Relaxed structures from a DFT study of these cases:
- the reaction O-H* + Hf(OtBu)4 → O-Hf(OtBu)3* + tBuOH (Hf(OtBu)4 = tetrakis(tert-butoxo)hafnium) at a full inhibitor layer of bis(dimethylamino)dimethylsilane (bound by SiMe2(NMe2)2 + H* → SiC4H12N* + C2H7N; 2.1 per nm²), less one molecule per cell, on amorphous SiO2 with 4.1 OH per nm²
- tetrakis(tert-butoxo)hafnium adsorbed on a full inhibitor layer of bis(dimethylamino)dimethylsilane (bound by SiMe2(NMe2)2 + H* → SiC4H12N* + C2H7N; 2.1 per nm²), less one molecule per cell, on amorphous SiO2 with 4.1 OH per nm²
- the reaction O-[C4H12NSi]* + Hf(OtBu)4 → O-Hf(OtBu)3* + [C4H12NSi]OtBu (Hf(OtBu)4 = tetrakis(tert-butoxo)hafnium) at a full inhibitor layer of bis(dimethylamino)dimethylsilane (bound by SiMe2(NMe2)2 + H* → SiC4H12N* + C2H7N; 2.1 per nm²), less one molecule per cell, on amorphous SiO2 with 4.1 OH per nm²
- the reaction O-H* + Hf(OtBu)4 → O-Hf(OtBu)3* + tBuOH (Hf(OtBu)4 = tetrakis(tert-butoxo)hafnium) at a full inhibitor layer of bis(dimethylamino)dimethylsilane (bound by SiMe2(NMe2)2 + H* → SiC4H12N* + C2H7N; 2.1 per nm²) on amorphous SiO2 with 4.1 OH per nm²
- tetrakis(tert-butoxo)hafnium adsorbed on a full inhibitor layer of bis(dimethylamino)dimethylsilane (bound by SiMe2(NMe2)2 + H* → SiC4H12N* + C2H7N; 2.1 per nm²) on amorphous SiO2 with 4.1 OH per nm²
- the reaction O-[C4H12NSi]* + Hf(OtBu)4 → O-Hf(OtBu)3* + [C4H12NSi]OtBu (Hf(OtBu)4 = tetrakis(tert-butoxo)hafnium) at a full inhibitor layer of bis(dimethylamino)dimethylsilane (bound by SiMe2(NMe2)2 + H* → SiC4H12N* + C2H7N; 2.1 per nm²) on amorphous SiO2 with 4.1 OH per nm²

They can include metastable forms and reference structures, such as a clean host or a free molecule. Learned potentials proposed many of the starting structures, and made any amorphous part.

A molecule (C8H21NOSi), relaxed in r2SCAN+rVV10:
32
C8H21NOSi
Si -0.988 -0.045 0.138
C -1.601 0.85 1.656
H -1.46 1.927 1.548
H -2.667 0.672 1.814
H -1.066 0.54 2.555
C -1.673 0.769 -1.397
H -2.764 0.727 -1.384
H -1.331 0.293 -2.317
H -1.385 1.822 -1.449
C -1.25 -2.557 -0.91
N -1.542 -1.672 0.202
C -1.631 -2.398 1.453
H -1.199 -1.999 -1.845
H -0.294 -3.086 -0.781
H -2.037 -3.313 -1.014
H -1.891 -1.728 2.272
H -0.689 -2.907 1.712
H -2.411 -3.165 1.39
C 1.364 2.21 0.424
C 1.691 0.851 -0.186
C 2.962 0.287 0.438
C 1.851 0.963 -1.699
O 0.659 -0.098 0.105
H 2.18 2.913 0.248
H 0.459 2.632 -0.019
H 1.214 2.119 1.501
H 2.838 0.19 1.517
H 3.815 0.938 0.24
H 3.171 -0.701 0.026
H 2.692 1.611 -1.951
H 0.952 1.378 -2.156
H 2.033 -0.024 -2.127

A slab (C24H70HfN2O64Si31), relaxed in r2SCAN+rVV10 with the first 34 atoms held:
192
Lattice="12.0481 0 0 -0.1842 12.0409 0 0 0 32.5" pbc="T T F"
H 6.495 8.504 6
H 1.397 2.37 6.221
H 5.891 4.253 6.189
H 11.44 11.547 6.236
O 0.269 11.591 6.618
O 0.771 2.226 6.933
O 8.161 3.645 7.092
H 10.633 4.226 7.212
Si 6.606 3.958 7.436
Si 6.571 8.685 7.449
Si 0.771 0.764 7.654
O 7.192 10.182 7.744
H 2.94 4.14 7.884
Si 9.444 3.98 8.027
O 5.941 2.668 8.148
O 7.549 7.546 8.092
O 5.076 8.57 8.086
O 2.237 0.405 8.21
O 6.488 5.182 8.481
O 9.145 0.083 8.704
O 11.695 0.874 8.784
O 9.067 5.368 8.81
O 3.884 10.753 8.875
O 9.703 2.679 8.951
Si 7.654 6.183 8.968
Si 7.948 10.878 9.001
Si 3.326 0.06 9.347
Si 10.2 1.178 9.301
Si 4.285 9.267 9.312
O 8.806 9.659 9.647
O 2.968 8.441 9.835
O 6.863 11.426 10.101
O 5.329 9.28 10.562
O 2.308 11.819 10.685
Si 3.02 4.295 9.331
O 3.015 5.89 9.47
O 4.473 1.164 9.662
Si 5.366 2.514 9.662
O 4.39 3.747 9.992
O 1.813 3.583 10.148
O 7.322 6.451 10.526
Si 2.85 7.024 10.577
O 6.562 2.633 10.767
O 10.345 1.072 10.899
Si 9.183 9.489 11.226
O 1.406 6.796 11.282
O 11.748 3.25 11.547
O 10.655 10.033 11.53
O 4.131 7.037 11.586
Si 1.318 3.306 11.667
O 9.009 7.973 11.736
Si 7.082 11.496 11.707
O 9.076 3.159 11.825
Si 10.493 2.314 11.923
Si 4.971 8.403 11.921
O 7.961 0.863 12.029
Si 7.607 2.428 11.985
Si 7.671 7.088 11.966
Si 2.002 0.278 12.141
O 8.136 10.352 12.106
O 1.972 1.915 12.219
O 0.313 11.812 12.366
O 6.406 7.962 12.515
O 1.713 4.577 12.628
Si 1.176 6.12 12.744
O 5.823 11.377 12.712
Si 11.405 10.613 12.841
O 3.999 9.255 12.883
O 7.974 5.973 13.075
O 2.737 11.6 13.265
O 10.76 1.8 13.411
O 11.717 6.117 13.35
O 0.229 9.359 13.374
O 7.077 2.814 13.463
H 9.324 3.857 13.54
O 1.941 7.181 13.727
H 4.96 5.681 13.869
O 10.353 11.251 13.919
Si 3.369 10.277 13.974
O 9.348 4.204 14.442
Si 1.142 8.467 14.376
Si 5.922 11.376 14.372
Si 10.283 0.724 14.533
Si 8.597 5.641 14.534
H 8.014 10.55 14.491
O 8.709 1.035 14.768
Si 7.353 1.934 14.838
H 4.764 4.207 14.817
O 6.157 0.85 14.905
H 1.026 2.591 14.913
C 4.723 5.298 14.865
Si 11.328 6.437 14.926
O 2.287 9.482 14.897
O 7.138 10.449 14.875
O 4.553 10.751 14.946
O 9.736 6.726 14.965
H 3.697 5.601 15.086
H 6.3 8.204 15.148
H 2.379 3.692 15.188
O 0.1 7.776 15.415
C 1.618 3.088 15.684
O 7.468 5.546 15.668
O 11.136 0.854 15.874
O 11.744 5.21 15.856
H 7.458 3.782 16.087
Si 5.903 6.004 16.112
C 5.928 7.842 16.108
O 7.248 2.836 16.156
H 2.132 2.309 16.254
H 4.938 8.271 16.264
H 8.949 8.96 16.282
H 11.14 1.734 16.366
H 10.496 9.744 16.657
Si 0.514 4.116 16.758
H 6.588 8.248 16.879
C 9.467 9.6 16.996
H 8.968 10.572 17.018
H 4.133 3.942 17.103
H 9.719 4.313 17.063
N 11.353 3.047 17.453
H 3.243 7.811 17.562
H 6.279 11.487 17.634
H 5.499 0.924 17.692
N 5.618 5.321 17.656
H 2.173 5.709 17.663
H 9.52 6.937 17.674
C 10.08 3.653 17.849
H 3.072 9.559 17.771
H 5.519 3.221 17.931
C 4.869 4.104 17.89
H 9.334 2.873 18.004
H 11.109 7.631 18.045
C 1.411 5.049 18.085
H 0.755 1.717 18.224
C 2.883 8.59 18.237
C 5.776 0.031 18.255
C 10.066 7.582 18.367
H 1.804 8.466 18.365
C 9.438 8.973 18.385
H 4.696 11.472 18.427
C 11.859 2.176 18.521
H 7.118 6.518 18.525
H 0.712 5.672 18.65
H 8.378 0.672 18.657
H 11.144 1.369 18.707
C 6.576 5.589 18.715
H 7.441 2.158 18.841
H 4.332 4.173 18.845
H 10.171 4.234 18.779
H 1.914 4.383 18.79
H 7.315 4.778 18.811
O 8.079 8.83 18.784
H 11.198 10.028 19.093
C 7.701 1.214 19.323
H 10.023 7.136 19.364
O 4.99 8.707 19.353
C 10.156 9.876 19.385
H 9.666 10.851 19.427
H -0.036 2.722 19.462
H 3.836 6.356 19.494
C 6.446 0.39 19.58
C 3.605 8.492 19.577
H 6.066 5.687 19.681
H 5.17 2.085 20.035
Hf 6.688 9.315 20.044
H 3.224 10.553 20.106
C 3.436 7.102 20.182
O 6.644 11.236 20.248
H 8.219 1.42 20.262
H 2.383 6.879 20.366
H 10.135 9.433 20.385
C 5.488 1.147 20.494
C 3.089 9.56 20.538
H 4.604 0.54 20.696
H 2.026 9.418 20.749
H 3.979 7.039 21.128
H 5.977 1.37 21.444
H 3.635 9.516 21.485
H 7.991 6.122 21.675
O 7.044 8.568 21.773
H 6.352 6.07 22.349
H 9.567 7.95 22.341
C 7.388 6.343 22.559
C 7.483 7.829 22.894
C 8.929 8.221 23.185
H 8.998 9.299 23.34
H 7.747 5.728 23.387
H 5.544 7.934 23.833
H 9.301 7.712 24.077
C 6.58 8.182 24.071
H 6.64 9.252 24.278
H 6.873 7.633 24.968

A slab (C24H70HfN2O64Si31), relaxed in r2SCAN+rVV10 with the first 34 atoms held:
192
Lattice="12.0481 0 0 -0.1842 12.0409 0 0 0 32.5" pbc="T T F"
H 6.495 8.504 6
H 1.397 2.37 6.221
H 5.891 4.253 6.189
H 11.44 11.547 6.236
O 0.269 11.591 6.618
O 0.771 2.226 6.933
O 8.161 3.645 7.092
H 10.633 4.226 7.212
Si 6.606 3.958 7.436
Si 6.571 8.685 7.449
Si 0.771 0.764 7.654
O 7.192 10.182 7.744
H 2.94 4.14 7.884
Si 9.444 3.98 8.027
O 5.941 2.668 8.148
O 7.549 7.546 8.092
O 5.076 8.57 8.086
O 2.237 0.405 8.21
O 6.488 5.182 8.481
O 9.145 0.083 8.704
O 11.695 0.874 8.784
O 9.067 5.368 8.81
O 3.884 10.753 8.875
O 9.703 2.679 8.951
Si 7.654 6.183 8.968
Si 7.948 10.878 9.001
Si 3.326 0.06 9.347
Si 10.2 1.178 9.301
Si 4.285 9.267 9.312
O 8.806 9.659 9.647
O 2.968 8.441 9.835
O 6.863 11.426 10.101
O 5.329 9.28 10.562
O 2.308 11.819 10.685
Si 3.012 4.297 9.332
O 3.019 5.894 9.461
O 4.472 1.163 9.659
Si 5.363 2.515 9.664
O 4.379 3.743 9.99
O 1.8 3.614 10.167
O 7.308 6.462 10.518
Si 2.857 7.022 10.572
O 6.539 2.629 10.785
O 10.345 1.09 10.904
Si 9.179 9.472 11.22
O 1.416 6.803 11.281
O 10.661 10.012 11.475
O 11.727 3.264 11.561
O 4.137 7.031 11.582
Si 1.292 3.32 11.681
Si 7.09 11.502 11.702
O 9.049 3.162 11.781
O 8.996 7.965 11.755
Si 10.458 2.343 11.941
Si 4.973 8.398 11.918
O 7.953 0.866 12.039
Si 7.606 2.441 11.994
Si 7.663 7.061 11.968
Si 1.998 0.299 12.131
O 8.144 10.351 12.107
O 1.973 1.934 12.22
O 0.302 11.844 12.321
O 6.404 7.946 12.526
O 1.66 4.589 12.66
Si 1.143 6.137 12.737
O 5.829 11.353 12.702
Si 11.418 10.619 12.764
O 3.983 9.25 12.867
O 7.959 5.897 13.031
O 11.655 6.209 13.271
O 0.294 9.388 13.266
O 2.724 11.609 13.261
O 10.769 1.8 13.425
O 7.065 2.793 13.481
H 4.859 5.543 13.697
O 1.904 7.173 13.753
O 10.347 11.219 13.842
Si 3.361 10.282 13.954
H 7.89 10.257 14.238
Si 1.127 8.503 14.331
Si 5.935 11.331 14.356
Si 10.286 0.68 14.488
Si 8.536 5.634 14.522
H 4.896 4.012 14.564
O 9.283 4.187 14.569
O 8.723 1 14.75
C 4.681 5.077 14.67
Si 7.371 1.901 14.833
Si 11.243 6.559 14.828
O 7.142 10.372 14.835
O 6.196 0.788 14.929
H 3.617 5.193 14.891
O 9.643 6.786 14.885
O 2.275 9.495 14.887
O 4.553 10.731 14.927
H 10.137 4.15 15.022
H 5.858 8.201 15.121
O -0.002 7.896 15.335
O 7.345 5.629 15.598
O 11.669 5.303 15.74
O 11.143 0.819 15.839
Si 5.726 5.888 15.969
C 5.487 7.722 16.029
H 9.602 9.978 16.022
H 7.469 3.717 16.126
H 4.426 7.964 16.133
H 2.754 0.199 16.221
O 7.253 2.777 16.175
H 1.698 3.352 16.469
H 11.03 0.193 16.591
H 4.384 0.712 16.696
H 4.249 3.597 16.79
H 8.618 0.078 16.94
H 0.199 2.552 16.886
H 2.208 6.29 16.938
H 6.011 8.192 16.864
H 8.45 8.979 16.91
C 3.342 0.669 17.011
C 9.403 9.507 16.986
H 2.972 1.682 17.15
C 0.896 3.326 17.212
H 10.197 8.784 17.174
Si 0.16 5.014 17.305
H 2.935 9.992 17.367
N 5.421 5.184 17.496
C 4.698 3.951 17.716
H 8.973 4.436 17.712
C 1.449 6.283 17.729
H 10.191 3.154 17.838
H 1.072 7.301 17.833
H 4.548 10.471 17.9
H 7.307 11.119 17.855
C 8.292 11.593 17.882
H 5.356 3.154 18.085
C 9.379 10.548 18.095
O 10.659 11.219 18.078
H 1.332 3.017 18.164
C 3.488 10.497 18.161
C 9.829 4.075 18.301
C 3.003 11.934 18.309
N 10.879 5.076 18.389
H 9.526 6.712 18.378
H 3.892 4.096 18.451
H 6.635 6.585 18.49
O 1.614 11.909 18.627
H 8.492 0.283 18.694
C 6.079 5.667 18.692
H 1.955 6.011 18.657
C 10.378 6.315 18.952
H 11.155 7.08 18.976
H 6.792 4.927 19.086
H 3.339 9.949 19.095
H 4.988 0.662 19.236
H 9.451 3.824 19.3
C 3.918 0.598 19.447
H 5.352 5.88 19.487
H 8.211 9.379 19.497
C 9.183 9.874 19.452
Hf 0.03 11.266 19.465
H 3.53 1.611 19.572
H 9.955 9.122 19.63
H 11.712 2.91 20.001
H 10.031 6.156 19.982
O 0.389 9.537 20.259
H 9.216 10.615 20.258
H 3.779 0.054 20.385
H 2.257 7.711 20.52
H 9.538 1.783 20.642
H 0.681 6.914 20.646
O 11.745 0.402 20.885
H 1.12 2.618 20.968
C 0.038 2.762 21.015
C 1.388 7.564 21.165
C 0.745 8.907 21.486
H 11.879 3.669 21.587
H 2.631 9.951 21.617
C 11.426 1.547 21.656
C 9.908 1.694 21.665
H 10.813 8.091 21.768
H 9.446 0.818 22.125
H 1.712 7.062 22.079
H 9.602 2.581 22.223
C 1.735 9.806 22.224
C 11.524 8.717 22.311
H 1.283 10.781 22.422
H 11.055 9.684 22.506
H 0.994 1.211 23.048
C 11.957 1.326 23.068
H 2.032 9.364 23.177
H 11.747 8.238 23.267
H 11.52 0.423 23.5
H 11.711 2.172 23.712

A slab (C24H70HfN2O64Si31), relaxed in r2SCAN+rVV10 with the first 34 atoms held:
192
Lattice="12.0481 0 0 -0.1842 12.0409 0 0 0 32.5" pbc="T T F"
H 6.495 8.504 6
H 1.397 2.37 6.221
H 5.891 4.253 6.189
H 11.44 11.547 6.236
O 0.269 11.591 6.618
O 0.771 2.226 6.933
O 8.161 3.645 7.092
H 10.633 4.226 7.212
Si 6.606 3.958 7.436
Si 6.571 8.685 7.449
Si 0.771 0.764 7.654
O 7.192 10.182 7.744
H 2.94 4.14 7.884
Si 9.444 3.98 8.027
O 5.941 2.668 8.148
O 7.549 7.546 8.092
O 5.076 8.57 8.086
O 2.237 0.405 8.21
O 6.488 5.182 8.481
O 9.145 0.083 8.704
O 11.695 0.874 8.784
O 9.067 5.368 8.81
O 3.884 10.753 8.875
O 9.703 2.679 8.951
Si 7.654 6.183 8.968
Si 7.948 10.878 9.001
Si 3.326 0.06 9.347
Si 10.2 1.178 9.301
Si 4.285 9.267 9.312
O 8.806 9.659 9.647
O 2.968 8.441 9.835
O 6.863 11.426 10.101
O 5.329 9.28 10.562
O 2.308 11.819 10.685
Si 3.02 4.294 9.33
O 3.012 5.889 9.469
O 4.473 1.164 9.662
Si 5.367 2.513 9.663
O 4.39 3.746 9.993
O 1.813 3.578 10.144
O 7.321 6.451 10.527
Si 2.849 7.023 10.575
O 6.564 2.629 10.765
O 10.35 1.078 10.899
Si 9.183 9.486 11.227
O 1.404 6.796 11.28
O 10.654 10.033 11.533
O 11.749 3.257 11.551
O 4.132 7.035 11.582
Si 1.32 3.305 11.666
O 9.012 7.969 11.735
Si 7.084 11.496 11.707
O 9.074 3.162 11.831
Si 10.493 2.32 11.925
Si 4.97 8.401 11.919
O 7.972 0.861 12.024
Si 7.608 2.424 11.985
Si 7.67 7.088 11.967
Si 2.002 0.276 12.142
O 8.133 10.347 12.106
O 1.97 1.913 12.218
O 0.315 11.808 12.373
O 6.405 7.962 12.516
O 1.725 4.576 12.622
Si 1.183 6.117 12.742
O 5.829 11.389 12.717
Si 11.401 10.612 12.847
O 3.997 9.255 12.877
O 7.969 5.974 13.078
O 2.742 11.602 13.265
O 10.762 1.806 13.413
O 11.729 6.099 13.356
O 0.219 9.355 13.387
O 7.062 2.8 13.458
H 9.313 3.859 13.566
O 1.948 7.183 13.719
H 5.027 5.626 13.832
O 10.344 11.256 13.918
Si 3.371 10.277 13.97
Si 1.145 8.463 14.376
Si 5.931 11.374 14.378
Si 10.282 0.729 14.534
O 9.315 4.207 14.468
Si 8.59 5.659 14.543
H 8.022 10.541 14.5
O 8.712 1.051 14.778
Si 7.348 1.939 14.842
H 4.833 4.149 14.773
C 4.763 5.237 14.82
O 6.166 0.841 14.932
H 1.031 2.576 14.942
Si 11.333 6.426 14.928
O 2.291 9.479 14.894
O 7.141 10.435 14.872
O 4.558 10.746 14.94
H 3.722 5.517 15.003
O 9.745 6.733 14.952
H 2.365 3.706 15.197
H 6.193 8.236 15.185
O 0.116 7.761 15.419
C 1.619 3.093 15.704
O 7.466 5.605 15.687
O 11.143 0.851 15.871
O 11.727 5.198 15.867
O 7.224 2.863 16.144
H 7.465 3.801 16.081
Si 5.873 5.988 16.102
C 5.778 7.829 16.11
H 4.739 8.159 16.179
H 2.152 2.331 16.278
H 8.796 8.973 16.321
H 11.149 1.725 16.37
H 10.476 9.496 16.547
Si 0.507 4.116 16.776
H 6.326 8.29 16.936
H 4.255 3.787 17.047
C 9.472 9.522 16.976
H 9.138 10.561 17.026
H 9.702 4.275 17.105
H 3.812 10.133 17.338
N 11.359 3.034 17.475
N 5.561 5.322 17.644
H 2.194 5.689 17.666
H 9.198 6.879 17.657
C 10.074 3.609 17.881
C 4.866 4.077 17.902
H 10.891 7.334 17.923
H 9.342 2.811 18.025
H 5.561 3.253 18.111
C 1.406 5.063 18.094
H 3.605 7.69 18.11
H 2.284 10.531 18.143
H 0.799 1.735 18.227
H 6.56 0.15 18.328
C 9.874 7.433 18.311
C 3.364 10.443 18.283
H 8.33 0.254 18.39
H 7.348 1.728 18.367
C 9.461 8.902 18.369
C 11.882 2.151 18.524
H 3.763 11.427 18.543
H 0.717 5.718 18.633
H 6.872 6.691 18.565
H 11.195 1.312 18.675
C 7.402 0.709 18.75
H 4.204 4.191 18.77
H 10.156 4.175 18.821
H 1.877 4.4 18.822
C 6.34 5.763 18.786
H 2.059 8.096 18.887
O 8.133 8.963 18.871
H 11.411 9.663 18.946
C 3.142 8.057 19.029
H 7.088 5.008 19.08
H 9.834 6.991 19.311
C 10.38 9.679 19.308
C 3.695 9.435 19.38
H 10.054 10.72 19.375
H 12.001 2.674 19.483
O 5.105 9.334 19.472
H 5.691 5.945 19.654
H 3.362 7.344 19.827
Hf 6.866 9.52 20.22
C 7.349 0.673 20.275
H 5.194 0.822 20.331
H 10.358 9.244 20.312
H 9.482 0.886 20.538
H 6.024 2.376 20.522
H 8.598 2.424 20.58
C 3.15 9.902 20.728
H 2.062 9.994 20.701
O 7.186 11.361 20.704
C 6.06 1.315 20.78
C 8.565 1.372 20.877
H 3.574 10.874 20.989
H 7.944 6.028 21.3
H 3.418 9.186 21.509
O 7.076 8.468 21.813
H 5.993 1.215 21.865
H 8.529 1.315 21.966
H 9.25 6.986 22.02
H 5.573 6.319 22.118
C 8.31 6.471 22.23
C 7.285 7.461 22.779
H 8.505 5.668 22.944
C 5.951 6.766 23.041
H 5.217 7.49 23.4
H 6.058 5.978 23.79
H 8.742 8.647 23.844
C 7.805 8.127 24.05
H 7.079 8.858 24.411
H 7.98 7.39 24.837

A slab (C8H34N2O60Si31), relaxed in r2SCAN+rVV10 with the first 34 atoms held:
135
Lattice="12.0481 0 0 -0.1842 12.0409 0 0 0 27.5" pbc="T T F"
H 6.495 8.504 6
H 1.397 2.37 6.221
H 5.891 4.253 6.189
H 11.44 11.547 6.235
O 0.269 11.591 6.618
O 0.771 2.226 6.933
O 8.161 3.645 7.092
H 10.633 4.226 7.212
Si 6.606 3.958 7.436
Si 6.571 8.685 7.449
Si 0.771 0.764 7.654
O 7.192 10.182 7.743
H 2.94 4.14 7.884
Si 9.444 3.98 8.027
O 5.941 2.668 8.148
O 7.549 7.546 8.092
O 5.076 8.57 8.086
O 2.237 0.405 8.21
O 6.488 5.182 8.481
O 9.145 0.083 8.704
O 11.695 0.874 8.784
O 9.067 5.368 8.81
O 3.884 10.753 8.875
O 9.703 2.679 8.951
Si 7.654 6.183 8.968
Si 7.948 10.878 9
Si 3.326 0.06 9.347
Si 10.2 1.178 9.301
Si 4.285 9.267 9.312
O 8.806 9.659 9.647
O 2.968 8.441 9.835
O 6.863 11.426 10.101
O 5.329 9.28 10.562
O 2.308 11.819 10.685
Si 3.018 4.295 9.33
O 3.01 5.889 9.471
O 4.473 1.164 9.662
Si 5.365 2.515 9.663
O 4.388 3.748 9.991
O 1.811 3.581 10.144
O 7.318 6.455 10.525
Si 2.847 7.024 10.578
O 6.557 2.634 10.773
O 10.342 1.075 10.899
Si 9.186 9.486 11.224
O 1.401 6.8 11.282
O 11.742 3.254 11.54
O 10.659 10.032 11.521
O 4.13 7.036 11.584
Si 1.312 3.306 11.663
O 9.007 7.972 11.737
Si 7.086 11.493 11.707
O 9.068 3.159 11.838
Si 10.489 2.318 11.923
Si 4.967 8.404 11.92
O 7.963 0.861 12.022
Si 7.601 2.424 11.992
Si 7.666 7.09 11.965
Si 2.004 0.28 12.141
O 8.144 10.351 12.108
O 1.97 1.917 12.216
O 0.316 11.813 12.357
O 6.402 7.964 12.519
O 1.704 4.579 12.622
Si 1.165 6.121 12.742
O 5.838 11.364 12.725
Si 11.412 10.61 12.831
O 3.991 9.257 12.876
O 7.967 5.972 13.071
O 11.705 6.117 13.346
O 2.739 11.604 13.268
O 10.769 1.802 13.408
O 0.239 9.354 13.352
O 7.064 2.787 13.473
H 9.306 3.864 13.569
O 1.933 7.172 13.732
H 4.99 5.699 13.819
O 10.368 11.247 13.914
Si 3.366 10.276 13.973
Si 1.137 8.466 14.37
H 7.987 10.423 14.423
Si 5.937 11.342 14.385
Si 10.298 0.718 14.526
O 9.313 4.216 14.469
Si 8.574 5.662 14.542
H 4.808 4.166 14.667
O 8.726 1.025 14.759
Si 7.364 1.909 14.846
C 4.73 5.249 14.781
O 6.185 0.809 14.938
H 0.985 2.641 14.875
Si 11.309 6.449 14.919
O 2.282 9.479 14.893
O 7.141 10.391 14.881
O 4.555 10.734 14.946
H 3.688 5.51 14.979
O 9.718 6.744 14.966
H 2.363 3.713 15.142
O 0.084 7.786 15.402
H 6.05 8.251 15.362
C 1.599 3.119 15.643
O 7.435 5.599 15.668
O 11.159 0.854 15.863
O 11.711 5.222 15.858
H 7.478 3.757 16.1
Si 5.84 5.915 16.107
H 2.105 2.322 16.193
O 7.267 2.814 16.163
C 5.706 7.75 16.268
H 11.174 1.729 16.355
H 4.669 8.046 16.443
Si 0.519 4.144 16.743
H 4.123 3.744 16.94
H 9.706 4.247 17.096
H 6.306 8.146 17.09
N 11.395 3.052 17.464
N 5.571 5.116 17.593
H 2.229 5.723 17.587
C 4.801 3.902 17.777
H 5.445 3.018 17.861
C 10.098 3.593 17.872
H 9.385 2.777 18.016
C 1.444 5.107 18.034
H 0.868 1.79 18.21
C 11.948 2.19 18.515
H 7.035 6.291 18.543
H 0.762 5.774 18.568
H 11.281 1.342 18.686
H 4.199 3.976 18.69
C 6.453 5.383 18.712
H 10.165 4.16 18.811
H 1.922 4.456 18.768
H 7.16 4.556 18.874
H 0.026 2.727 19.464
H 5.882 5.518 19.639

A slab (C8H34N2O60Si31), relaxed in r2SCAN+rVV10 with the first 34 atoms held:
135
Lattice="12.0481 0 0 -0.1842 12.0409 0 0 0 27.5" pbc="T T F"
H 6.495 8.504 6
H 1.397 2.37 6.221
H 5.891 4.253 6.189
H 11.44 11.547 6.235
O 0.269 11.591 6.618
O 0.771 2.226 6.933
O 8.161 3.645 7.092
H 10.633 4.226 7.212
Si 6.606 3.958 7.436
Si 6.571 8.685 7.449
Si 0.771 0.764 7.654
O 7.192 10.182 7.743
H 2.94 4.14 7.884
Si 9.444 3.98 8.027
O 5.941 2.668 8.148
O 7.549 7.546 8.092
O 5.076 8.57 8.086
O 2.237 0.405 8.21
O 6.488 5.182 8.481
O 9.145 0.083 8.704
O 11.695 0.874 8.784
O 9.067 5.368 8.81
O 3.884 10.753 8.875
O 9.703 2.679 8.951
Si 7.654 6.183 8.968
Si 7.948 10.878 9
Si 3.326 0.06 9.347
Si 10.2 1.178 9.301
Si 4.285 9.267 9.312
O 8.806 9.659 9.647
O 2.968 8.441 9.835
O 6.863 11.426 10.101
O 5.329 9.28 10.562
O 2.308 11.819 10.685
Si 3.018 4.295 9.33
O 3.01 5.89 9.471
O 4.473 1.164 9.662
Si 5.365 2.515 9.663
O 4.388 3.748 9.991
O 1.811 3.582 10.144
O 7.318 6.454 10.525
Si 2.847 7.024 10.578
O 6.557 2.634 10.772
O 10.342 1.075 10.899
Si 9.186 9.486 11.224
O 1.401 6.801 11.281
O 11.742 3.254 11.539
O 10.658 10.033 11.522
O 4.13 7.036 11.585
Si 1.312 3.306 11.663
O 9.008 7.972 11.736
Si 7.086 11.492 11.707
O 9.068 3.159 11.838
Si 10.489 2.317 11.923
Si 4.967 8.403 11.92
O 7.964 0.86 12.021
Si 7.601 2.423 11.991
Si 7.667 7.09 11.965
Si 2.003 0.281 12.14
O 8.143 10.351 12.109
O 1.97 1.918 12.217
O 0.315 11.814 12.356
O 6.403 7.964 12.517
O 1.701 4.58 12.623
Si 1.163 6.121 12.741
O 5.839 11.365 12.726
Si 11.413 10.611 12.831
O 3.992 9.257 12.877
O 7.968 5.972 13.07
O 11.701 6.121 13.343
O 2.737 11.603 13.268
O 10.769 1.803 13.409
O 0.24 9.355 13.351
O 7.064 2.786 13.472
H 9.304 3.862 13.572
H 5.049 5.585 13.748
O 1.932 7.171 13.732
O 10.37 11.247 13.916
Si 3.365 10.276 13.973
Si 1.136 8.466 14.37
H 7.983 10.421 14.429
Si 5.935 11.343 14.387
Si 10.298 0.719 14.527
O 9.308 4.214 14.473
Si 8.571 5.661 14.544
H 4.827 4.087 14.646
C 4.753 5.174 14.717
O 8.725 1.024 14.756
Si 7.364 1.909 14.845
O 6.184 0.81 14.939
H 0.984 2.634 14.878
H 3.707 5.448 14.869
Si 11.307 6.448 14.917
O 2.282 9.478 14.893
O 7.136 10.39 14.885
O 4.551 10.738 14.946
O 9.717 6.741 14.969
H 2.368 3.699 15.15
H 5.969 8.203 15.231
O 0.082 7.786 15.401
C 1.597 3.109 15.648
O 7.428 5.602 15.666
O 11.155 0.857 15.865
O 11.716 5.22 15.85
H 7.491 3.754 16.102
Si 5.814 5.894 16.055
H 2.096 2.31 16.202
O 7.267 2.815 16.162
C 5.633 7.73 16.155
H 4.587 8.005 16.313
H 11.168 1.733 16.355
Si 0.52 4.144 16.741
H 4.211 3.636 16.88
H 6.218 8.176 16.961
H 9.712 4.27 17.101
N 11.39 3.06 17.466
N 5.508 5.141 17.558
H 2.261 5.69 17.579
C 4.81 3.886 17.755
H 5.504 3.057 17.934
C 10.097 3.61 17.875
H 9.377 2.8 18.016
C 1.449 5.111 18.027
H 0.856 1.79 18.213
C 11.938 2.195 18.517
H 0.778 5.812 18.53
H 6.825 6.456 18.541
H 4.137 3.963 18.616
H 11.267 1.349 18.687
C 6.295 5.519 18.717
H 10.169 4.174 18.815
H 1.892 4.464 18.787
H 7.042 4.751 18.965
H 0.016 2.73 19.467
H 5.654 5.655 19.597
